Relaxed point defects in HfScAlSi2 (Imm2)

Each is one defect in a periodic cell, named by the atoms that it adds and removes. Nearby atoms may have rearranged, and its site needn't be the most stable one. Unless it was free, the lattice is the bulk crystal's, which may come from another functional.

One Sc vacancy (Al12Hf12Sc11Si24), relaxed in r2SCAN:
59
Lattice="0 -5.5751 7.8871 0 0 15.7743 -11.5649 0 0" pbc="T T T"
Al -9.643 0 0.007
Al -5.782 0 0
Al -1.922 0 0.007
Hf -7.713 0 2.292
Hf -3.851 0 2.292
Hf 0 0 2.333
Al -7.721 -2.772 3.926
Al -3.844 -2.772 3.926
Si -5.782 -1.179 3.934
Al 0 -2.783 3.978
Si -9.658 -1.162 4.006
Si -1.907 -1.162 4.006
Sc -7.686 0 5.595
Sc -3.879 0 5.595
Hf -9.629 -2.816 6.239
Hf -5.782 -2.785 6.232
Hf -1.936 -2.816 6.239
Si 0 -1.613 7.834
Al -9.664 0 7.811
Al -1.9 0 7.811
Si -7.71 -3.963 7.89
Si -3.855 -3.963 7.89
Si 0 -3.965 7.922
Si -7.719 -1.605 7.883
Si -3.846 -1.605 7.883
Al -5.782 0 7.88
Sc -9.646 -2.791 9.545
Sc -5.782 -2.787 9.533
Sc -1.919 -2.791 9.545
Hf 0 0 10.138
Hf -7.702 0 10.162
Hf -3.863 0 10.162
Si -5.782 -4.396 11.821
Al -7.721 -2.803 11.813
Al -3.844 -2.803 11.813
Si -9.637 -1.172 11.813
Si -5.782 -1.181 11.825
Si -1.928 -1.172 11.813
Si -9.658 -4.413 11.893
Si -1.907 -4.413 11.893
Al 0 -2.793 11.865
Sc -7.712 0 13.48
Sc -3.853 0 13.48
Sc 0 0 13.484
Hf -9.629 -2.759 14.126
Hf -5.782 -2.79 14.119
Hf -1.936 -2.759 14.126
Si 0 -3.962 15.722
Si -7.719 -3.97 15.77
Si -3.846 -3.97 15.77
Si -7.71 -1.612 15.777
Si -3.855 -1.612 15.777
Si 0 -1.61 15.809
Sc -9.646 -2.784 17.432
Sc -5.782 -2.788 17.42
Sc -1.919 -2.784 17.432
Si -9.637 -4.403 19.701
Si -5.782 -4.394 19.712
Si -1.928 -4.403 19.701

One Hf vacancy (Al12Hf11Sc12Si24), relaxed in r2SCAN:
59
Lattice="0 -5.5751 7.8871 0 0 15.7743 -11.5649 0 0" pbc="T T T"
Al -9.669 0 0.101
Al -1.896 0 0.101
Hf -7.665 0 2.277
Hf -3.9 0 2.277
Al 0 -2.771 3.919
Si -9.632 -1.171 3.886
Si -1.933 -1.171 3.886
Al -7.713 -2.771 3.956
Al -3.851 -2.771 3.956
Si -5.782 -1.178 3.953
Sc 0 0 5.517
Sc -7.717 0 5.586
Sc -3.848 0 5.586
Hf -9.632 -2.78 6.219
Hf -5.782 -2.786 6.235
Hf -1.933 -2.78 6.219
Si -7.718 -3.973 7.88
Si -3.847 -3.973 7.88
Si 0 -3.957 7.89
Si -7.708 -1.616 7.882
Si -3.857 -1.616 7.882
Si 0 -1.609 7.853
Al -9.642 0 7.864
Al -5.782 0 7.871
Al -1.923 0 7.864
Sc -9.632 -2.783 9.523
Sc -5.782 -2.796 9.534
Sc -1.932 -2.783 9.523
Hf -7.715 0 10.172
Hf -3.85 0 10.172
Hf 0 0 10.173
Si -9.632 -4.404 11.773
Si -5.782 -4.397 11.84
Si -1.933 -4.404 11.773
Al -7.713 -2.804 11.844
Al -3.851 -2.804 11.844
Al 0 -2.804 11.806
Si -9.637 -1.174 11.839
Si -5.782 -1.18 11.827
Si -1.928 -1.174 11.839
Sc -7.703 0 13.489
Sc -3.862 0 13.489
Sc 0 0 13.501
Hf -9.632 -2.796 14.106
Hf -5.782 -2.789 14.122
Hf -1.933 -2.796 14.106
Si 0 -3.966 15.741
Si -7.708 -3.959 15.769
Si -3.857 -3.959 15.769
Si -7.718 -1.602 15.768
Si -3.847 -1.602 15.768
Si 0 -1.618 15.777
Al -5.782 0 15.762
Sc -9.632 -2.792 17.41
Sc -5.782 -2.779 17.421
Sc -1.932 -2.792 17.41
Si -9.637 -4.401 19.726
Si -5.782 -4.395 19.714
Si -1.928 -4.401 19.726

One Al vacancy (Al11Hf12Sc12Si24), relaxed in r2SCAN:
59
Lattice="0 -5.5751 7.8871 0 0 15.7743 -11.5649 0 0" pbc="T T T"
Hf 0 -0.048 2.277
Si -5.782 -1.165 3.945
Si -9.632 -1.13 3.945
Si -1.933 -1.13 3.945
Sc 0 -0.013 5.599
Hf -9.643 -2.788 6.224
Hf -5.782 -2.788 6.219
Hf -1.922 -2.788 6.224
Si -7.711 -3.968 7.877
Si -3.854 -3.968 7.877
Si 0 -3.963 7.901
Si -7.711 -1.607 7.877
Si -3.854 -1.607 7.877
Si 0 -1.612 7.901
Sc -9.637 -2.788 9.521
Sc -5.782 -2.788 9.533
Sc -1.928 -2.788 9.521
Hf -7.718 -5.561 10.188
Hf -3.847 -5.561 10.188
Hf -7.718 -0.014 10.188
Hf -3.847 -0.014 10.188
Si -5.782 -4.379 11.829
Si -9.781 -4.298 11.822
Si -1.784 -4.298 11.822
Al -7.75 -2.788 11.819
Al -3.815 -2.788 11.819
Si -9.781 -1.277 11.822
Si -1.784 -1.277 11.822
Si -5.782 -1.196 11.829
Sc -7.726 -5.551 13.467
Sc -3.839 -5.551 13.467
Sc -7.726 -0.024 13.467
Sc -3.839 -0.024 13.467
Hf -9.623 -2.788 14.145
Hf -5.782 -2.788 14.122
Hf -1.942 -2.788 14.145
Al -9.636 -5.567 15.767
Al -5.782 -5.574 15.771
Al -1.929 -5.567 15.767
Si -7.707 -3.963 15.785
Si -3.858 -3.963 15.785
Si 0 -3.959 15.753
Si -7.707 -1.612 15.785
Si -3.858 -1.612 15.785
Si 0 -1.617 15.753
Al -9.636 -0.008 15.767
Al -5.782 -0.001 15.771
Al -1.929 -0.008 15.767
Sc -9.653 -2.788 17.431
Sc -5.782 -2.788 17.434
Sc -1.912 -2.788 17.431
Hf 0 -5.527 18.052
Si -9.632 -4.445 19.719
Si -5.782 -4.41 19.719
Si -1.933 -4.445 19.719
Al -7.722 -2.788 19.712
Al -3.843 -2.788 19.712
Al 0 -2.788 19.707
Sc 0 -5.562 21.374

One Si vacancy (Al12Hf12Sc12Si23), relaxed in r2SCAN:
59
Lattice="0 -5.5751 7.8871 0 0 15.7743 -11.5649 0 0" pbc="T T T"
Hf 0 -0.06 2.331
Si -5.782 -1.171 3.934
Al 0 -2.792 3.969
Si -9.632 -1.181 3.955
Si -1.933 -1.181 3.955
Sc -7.707 -0.002 5.599
Sc -3.858 -0.002 5.599
Hf -9.575 -2.771 6.219
Hf -5.782 -2.791 6.225
Hf -1.99 -2.771 6.219
Si 0 -1.87 7.836
Al -9.745 -5.421 7.9
Al -1.82 -5.421 7.9
Si -7.689 -3.964 7.888
Si -3.876 -3.964 7.888
Si -7.691 -1.606 7.89
Si -3.874 -1.606 7.89
Al -9.689 -0.076 7.87
Al -1.876 -0.076 7.87
Sc -9.621 -2.795 9.523
Sc -5.782 -2.786 9.544
Sc -1.943 -2.795 9.523
Hf -7.723 -5.564 10.178
Hf -3.841 -5.564 10.178
Hf -7.715 -0.002 10.168
Hf -3.85 -0.002 10.168
Hf 0 -0.028 10.155
Si -9.632 -4.405 11.843
Si -5.782 -4.393 11.836
Si -1.933 -4.405 11.843
Al -7.713 -2.788 11.829
Al -3.852 -2.788 11.829
Al 0 -2.819 11.779
Si -9.646 -1.183 11.827
Si -5.782 -1.174 11.834
Si -1.919 -1.183 11.827
Sc 0 -5.571 13.486
Hf -9.655 -2.791 14.117
Hf -5.782 -2.773 14.133
Hf -1.91 -2.791 14.117
Al -5.782 -5.543 15.773
Si -7.737 -3.955 15.772
Si -3.827 -3.955 15.772
Si 0 -3.963 15.771
Si -7.766 -1.571 15.772
Si -3.799 -1.571 15.772
Si 0 -1.585 15.786
Al -5.782 -0.025 15.766
Sc -9.651 -2.792 17.422
Sc -5.782 -2.771 17.407
Sc -1.914 -2.792 17.422
Si -9.646 -4.402 19.696
Si -5.782 -4.396 19.707
Si -1.919 -4.402 19.696
Al -7.708 -2.791 19.708
Al -3.857 -2.791 19.708
Sc -7.735 -5.559 21.366
Sc -3.83 -5.559 21.366
Sc 0 -5.57 21.382
